Relaxed structures: I-42d CuBS2(103) on P63/mmc BN(0001)

1 cell of CuBS2(103) on 8 of BN(0001), with [010] along [11-20]; the film is strained by +0.6% and −0.6% in the plane and +0.0% along its normal. The learned potential PET-MAD placed the film on the substrate, for up to three pairs of terminations. DFT then relaxed up to 6 Å on each side of the interface, with the rest of the substrate held and the rest of the film rigid, and the same atoms of each slab alone.

The interface (62 B, 14 Cu, 48 N and 28 S atoms), relaxed in r2SCAN+rVV10:
152
Lattice="-5.0046 0 0 2.5023 -8.6682 0 0 0 50.4" pbc="T T F"
N -1.235 -7.946 6.554
N 1.268 -7.946 6.554
B -2.486 -7.223 6.554
B 0.017 -7.223 6.554
N -2.486 -5.779 6.554
N 0.017 -5.779 6.554
B -1.234 -5.056 6.554
B 1.268 -5.056 6.554
N -3.737 -3.611 6.554
N -1.235 -3.611 6.554
B -2.486 -2.889 6.554
B 0.017 -2.889 6.554
N -2.486 -1.444 6.554
N 0.017 -1.444 6.554
B -3.737 -0.722 6.554
B -1.234 -0.722 6.554
B -1.261 -7.955 9.877
B 1.242 -7.955 9.877
N -2.512 -7.233 9.877
N -0.01 -7.233 9.877
B -2.512 -5.788 9.877
B -0.01 -5.788 9.877
N -1.261 -5.066 9.877
N 1.241 -5.066 9.877
B -3.763 -3.621 9.877
B -1.261 -3.621 9.877
N -2.512 -2.898 9.877
N -0.01 -2.898 9.877
B -2.512 -1.454 9.877
B -0.01 -1.454 9.877
N -3.763 -0.732 9.877
N -1.261 -0.732 9.877
N -1.251 -7.946 13.245
N 1.251 -7.946 13.245
B -2.502 -7.223 13.245
B 0 -7.223 13.245
N -2.502 -5.779 13.245
N 0 -5.779 13.245
B -1.251 -5.056 13.245
B 1.251 -5.056 13.245
N -3.753 -3.612 13.245
N -1.251 -3.612 13.245
B -2.502 -2.889 13.245
B 0 -2.889 13.245
N -2.502 -1.445 13.245
N 0 -1.445 13.245
B -3.753 -0.722 13.245
B -1.251 -0.722 13.245
B -1.251 -7.946 16.481
B 1.251 -7.946 16.481
N -2.502 -7.223 16.481
N 0 -7.223 16.481
B -2.502 -5.779 16.481
B 0 -5.779 16.481
N -1.251 -5.056 16.481
N 1.251 -5.056 16.481
B -3.753 -3.612 16.481
B -1.251 -3.612 16.481
N -2.502 -2.889 16.481
N 0 -2.889 16.481
B -2.502 -1.445 16.481
B 0 -1.445 16.481
N -3.753 -0.722 16.481
N -1.251 -0.722 16.481
N -1.27 -7.945 19.809
N 1.232 -7.945 19.81
B -2.521 -7.223 19.811
B -0.019 -7.223 19.812
N -2.521 -5.778 19.815
N -0.019 -5.778 19.814
B -1.27 -5.056 19.814
B 1.232 -5.056 19.814
N -3.773 -3.611 19.811
N -1.27 -3.611 19.81
B -2.522 -2.889 19.808
B -0.019 -2.889 19.808
N -2.522 -1.444 19.804
N -0.019 -1.444 19.804
B -3.773 -0.722 19.806
B -1.27 -0.722 19.806
B -1.322 -7.961 23.117
B 1.174 -7.96 23.115
N -0.074 -7.235 23.114
B -0.073 -5.79 23.145
N -1.323 -5.068 23.142
B -3.826 -3.623 23.144
B -1.325 -3.623 23.135
N -2.576 -2.901 23.119
N -0.073 -2.901 23.129
B -2.577 -1.457 23.084
B -0.073 -1.456 23.086
N -3.828 -0.734 23.065
N -1.325 -0.734 23.069
N -2.577 -7.237 23.182
B -2.574 -5.787 23.169
N 1.179 -5.068 23.168
S -2.343 -0.392 26.115
Cu 1.861 -7.761 26.201
S -1.762 -4.045 26.463
Cu -0.954 -2 26.794
S -1.579 -6.969 27.43
B -0.966 -5.228 27.523
B -0.528 -8.642 27.81
S -4.331 -1.395 28.24
Cu -2.971 -3.257 28.272
S 0.385 -4.866 28.768
Cu -3.084 -6.506 29.051
S 0.668 -8.371 29.314
B -0.57 -1.135 29.727
S -1.579 -2.77 30.042
B -0.563 -4.384 30.404
S -1.826 -5.814 30.827
Cu -0.584 -7.682 31.05
S -4.598 -0.656 31.346
Cu -3.066 -2.275 31.661
S 0.679 -4.142 31.854
B -3.072 -5.555 32.31
S 0.953 -7.195 32.631
B -0.573 -0.167 32.956
S -1.824 -1.583 33.412
Cu -0.568 -3.449 33.603
S -2.096 -5.081 33.921
Cu -0.563 -6.709 34.233
S -1.823 -8.575 34.425
B -3.071 -1.321 34.881
S -4.052 -2.961 35.203
B -3.075 -4.601 35.528
S 0.679 -6.017 35.984
Cu 1.934 -7.882 36.175
S -2.096 -0.846 36.493
Cu -0.563 -2.474 36.804
S -1.823 -4.341 36.997
B -0.569 -5.754 37.453
S -1.55 -7.394 37.775
B -3.075 -0.366 38.099
S -4.316 -1.792 38.533
Cu -3.056 -3.648 38.737
S 0.414 -5.259 39.053
Cu 1.929 -6.893 39.432
S -1.809 -0.128 39.564
B -0.542 -1.546 39.994
S -1.579 -3.157 40.358
B -0.558 -4.731 40.656
S -1.721 -6.276 41.131
Cu -0.507 -8.156 41.373
S -4.621 -1.079 41.607
B 1.695 -6.158 42.012
S 0.692 -4.595 42.133
Cu -2.962 -2.683 42.123
B -0.986 -0.661 42.84
S 0.977 -7.533 43.046
S -1.791 -1.828 43.85

The strained slab of I-42d CuBS2(103) alone (14 B, 14 Cu and 28 S atoms), relaxed in r2SCAN+rVV10:
56
Lattice="-5.0046 0 0 2.5023 -8.6682 0 0 0 32" pbc="T T F"
S -2.392 -0.393 7.104
Cu 1.787 -7.773 7.378
S -1.769 -4.048 7.488
Cu -1.004 -1.986 7.843
S -1.595 -6.968 8.491
B -0.98 -5.224 8.557
B -0.555 -8.655 8.821
Cu -2.983 -3.268 9.305
S -4.356 -1.409 9.268
S 0.369 -4.867 9.805
Cu -3.12 -6.521 10.1
S 0.64 -8.392 10.341
B -0.591 -1.146 10.759
S -1.601 -2.779 11.079
B -0.586 -4.392 11.44
S -1.848 -5.824 11.865
Cu -0.602 -7.692 12.08
S -4.621 -0.663 12.379
Cu -3.09 -2.282 12.696
S 0.655 -4.148 12.888
B -3.096 -5.561 13.344
S 0.928 -7.202 13.666
B -0.597 -0.173 13.991
S -1.848 -1.59 14.447
Cu -0.592 -3.455 14.638
S -2.121 -5.087 14.956
Cu -0.588 -6.715 15.267
S -1.847 -8.582 15.46
B -3.096 -1.327 15.916
S -4.076 -2.967 16.238
B -3.099 -4.607 16.562
S 0.654 -6.023 17.018
Cu 1.91 -7.889 17.209
S -2.12 -0.853 17.527
Cu -0.588 -2.481 17.839
S -1.847 -4.347 18.032
B -0.594 -5.761 18.488
S -1.574 -7.401 18.809
B -3.099 -0.373 19.134
S -4.34 -1.799 19.567
Cu -3.08 -3.655 19.771
S 0.389 -5.266 20.087
Cu 1.905 -6.9 20.466
S -1.833 -0.134 20.599
B -0.566 -1.553 21.029
S -1.604 -3.164 21.393
B -0.582 -4.738 21.691
S -1.746 -6.283 22.166
Cu -0.532 -8.163 22.408
S -4.645 -1.086 22.642
B 1.671 -6.165 23.047
S 0.668 -4.602 23.167
Cu -2.987 -2.69 23.158
B -1.011 -0.667 23.874
S 0.953 -7.54 24.08
S -1.816 -1.834 24.884

The interface (62 B, 14 Cu, 48 N and 28 S atoms), relaxed in r2SCAN+rVV10:
152
Lattice="-5.0046 0 0 2.5023 -8.6682 0 0 0 50.4" pbc="T T F"
N -1.235 -7.946 6.587
N 1.268 -7.946 6.587
B -2.486 -7.223 6.587
B 0.017 -7.223 6.587
N -2.486 -5.779 6.587
N 0.017 -5.779 6.587
B -1.234 -5.056 6.587
B 1.268 -5.056 6.587
N -3.737 -3.611 6.587
N -1.235 -3.611 6.587
B -2.486 -2.889 6.587
B 0.017 -2.889 6.587
N -2.486 -1.444 6.587
N 0.017 -1.444 6.587
B -3.737 -0.722 6.587
B -1.234 -0.722 6.587
B -1.261 -7.955 9.91
B 1.242 -7.955 9.91
N -2.512 -7.233 9.91
N -0.01 -7.233 9.91
B -2.512 -5.788 9.91
B -0.01 -5.788 9.91
N -1.261 -5.066 9.91
N 1.241 -5.066 9.91
B -3.763 -3.621 9.91
B -1.261 -3.621 9.91
N -2.512 -2.898 9.91
N -0.01 -2.898 9.91
B -2.512 -1.454 9.91
B -0.01 -1.454 9.91
N -3.763 -0.732 9.91
N -1.261 -0.732 9.91
N -1.251 -7.946 13.278
N 1.251 -7.946 13.278
B -2.502 -7.223 13.278
B 0 -7.223 13.278
N -2.502 -5.779 13.278
N 0 -5.779 13.278
B -1.251 -5.056 13.278
B 1.251 -5.056 13.278
N -3.753 -3.612 13.278
N -1.251 -3.612 13.278
B -2.502 -2.889 13.278
B 0 -2.889 13.278
N -2.502 -1.445 13.278
N 0 -1.445 13.278
B -3.753 -0.722 13.278
B -1.251 -0.722 13.278
B -1.251 -7.946 16.514
B 1.251 -7.946 16.514
N -2.502 -7.223 16.514
N 0 -7.223 16.514
B -2.502 -5.779 16.514
B 0 -5.779 16.514
N -1.251 -5.056 16.514
N 1.251 -5.056 16.514
B -3.753 -3.612 16.514
B -1.251 -3.612 16.514
N -2.502 -2.889 16.514
N 0 -2.889 16.514
B -2.502 -1.445 16.514
B 0 -1.445 16.514
N -3.753 -0.722 16.514
N -1.251 -0.722 16.514
N -1.266 -7.942 19.839
N 1.237 -7.941 19.837
B -2.517 -7.219 19.841
B -0.015 -7.22 19.841
N -2.517 -5.774 19.848
N -0.014 -5.775 19.848
B -1.266 -5.052 19.847
B 1.236 -5.052 19.847
N -3.768 -3.607 19.845
N -1.266 -3.608 19.845
B -2.517 -2.885 19.84
B -0.015 -2.885 19.841
N -2.517 -1.441 19.834
N -0.015 -1.441 19.834
B -3.768 -0.718 19.835
B -1.266 -0.718 19.836
B 1.194 -7.95 23.123
B -1.306 -7.949 23.14
B -2.558 -1.446 23.108
B -0.057 -1.446 23.108
N -3.809 -0.724 23.116
N -1.308 -0.726 23.054
N -2.559 -7.226 23.16
N -0.056 -7.225 23.155
B -2.559 -5.782 23.188
B -0.055 -5.782 23.188
N -1.307 -5.059 23.206
N 1.195 -5.058 23.197
B -3.81 -3.613 23.179
B -1.307 -3.613 23.176
N -2.558 -2.891 23.164
N -0.056 -2.891 23.157
S -1.106 -0.434 26.162
S 1.764 -6.131 26.827
B 2.259 -7.929 27.109
S -3.582 -3.223 27.763
Cu -2.288 -1.367 27.84
B -2.557 -4.768 27.875
S -1.343 -8.337 28.316
Cu 0.284 -6.735 28.497
S -0.975 -4.883 28.782
B 0.197 -3.348 29.26
S -0.814 -1.766 29.563
B -4.779 -0.157 29.92
S 1.453 -7.399 30.339
Cu -2.294 -5.511 30.483
S -3.829 -3.876 30.858
Cu -2.299 -2.257 31.171
S -3.553 -0.402 31.39
B 0.192 -7.642 31.809
S -0.791 -5.997 32.138
B 0.186 -4.357 32.463
S -1.065 -2.941 32.919
Cu 0.19 -1.075 33.11
S 1.164 -8.111 33.428
Cu -2.308 -6.483 33.739
S -3.567 -4.616 33.932
B -2.313 -3.203 34.388
S -3.294 -1.563 34.71
B 0.185 -8.591 35.034
S -1.066 -7.175 35.49
Cu 0.19 -5.309 35.681
S -1.338 -3.677 35.999
Cu 0.195 -2.049 36.311
S -1.065 -0.183 36.504
B -2.313 -7.438 36.96
S -3.294 -5.797 37.281
B -2.317 -4.157 37.606
S -3.568 -2.741 38.062
Cu -2.312 -0.876 38.253
S -1.338 -7.912 38.571
Cu 0.185 -6.284 38.87
S -1.069 -4.414 39.077
B 0.189 -2.986 39.506
S -0.816 -1.369 39.87
B -2.306 -8.406 40.188
S 1.422 -6.985 40.612
Cu -2.335 -5.112 40.839
S -3.859 -3.464 41.132
Cu -2.187 -1.902 41.646
S -3.559 -0.005 41.668
B 0.217 -7.244 42.127
B -0.196 -3.815 42.399
S -0.817 -5.556 42.452
Cu -0.215 -0.579 43.079
S -0.969 -2.63 43.464
Cu -2.453 -6.324 43.58
S 0.915 -7.654 43.836

The strained slab of I-42d CuBS2(103) alone (14 B, 14 Cu and 28 S atoms), relaxed in r2SCAN+rVV10:
56
Lattice="-5.0046 0 0 2.5023 -8.6682 0 0 0 32" pbc="T T F"
S -1.085 -0.439 7.122
S 1.734 -6.147 7.907
B 2.245 -7.951 8.126
S -3.572 -3.223 8.829
Cu -2.25 -1.342 8.843
B -2.57 -4.782 8.946
S -1.365 -8.362 9.349
Cu 0.247 -6.764 9.561
S -0.98 -4.892 9.832
B 0.19 -3.352 10.307
S -0.83 -1.773 10.602
B -4.793 -0.168 10.962
S 1.44 -7.409 11.386
Cu -2.306 -5.518 11.525
S -3.843 -3.884 11.909
Cu -2.307 -2.266 12.217
S -3.567 -0.415 12.434
B 0.179 -7.656 12.856
S -0.806 -6.012 13.184
B 0.171 -4.372 13.509
S -1.08 -2.956 13.965
Cu 0.176 -1.09 14.156
S 1.15 -8.126 14.474
Cu -2.322 -6.498 14.786
S -3.582 -4.632 14.978
B -2.328 -3.218 15.434
S -3.308 -1.578 15.756
B 0.171 -8.606 16.081
S -1.08 -7.19 16.537
Cu 0.176 -5.325 16.727
S -1.353 -3.693 17.046
Cu 0.18 -2.065 17.357
S -1.079 -0.198 17.55
B -2.328 -7.453 18.006
S -3.308 -5.812 18.328
B -2.331 -4.173 18.652
S -3.582 -2.756 19.108
Cu -2.327 -0.891 19.299
S -1.353 -7.927 19.617
Cu 0.171 -6.299 19.917
S -1.084 -4.43 20.123
B 0.174 -3.001 20.552
S -0.831 -1.384 20.916
B -2.321 -8.421 21.234
S 1.408 -7 21.658
Cu -2.35 -5.127 21.885
S -3.873 -3.479 22.178
Cu -2.202 -1.917 22.692
S -3.574 -0.02 22.714
B 0.203 -7.259 23.173
B -0.211 -3.831 23.445
S -0.832 -5.572 23.499
Cu -0.23 -0.594 24.125
S -0.983 -2.645 24.51
Cu -2.468 -6.34 24.627
S 0.901 -7.669 24.882
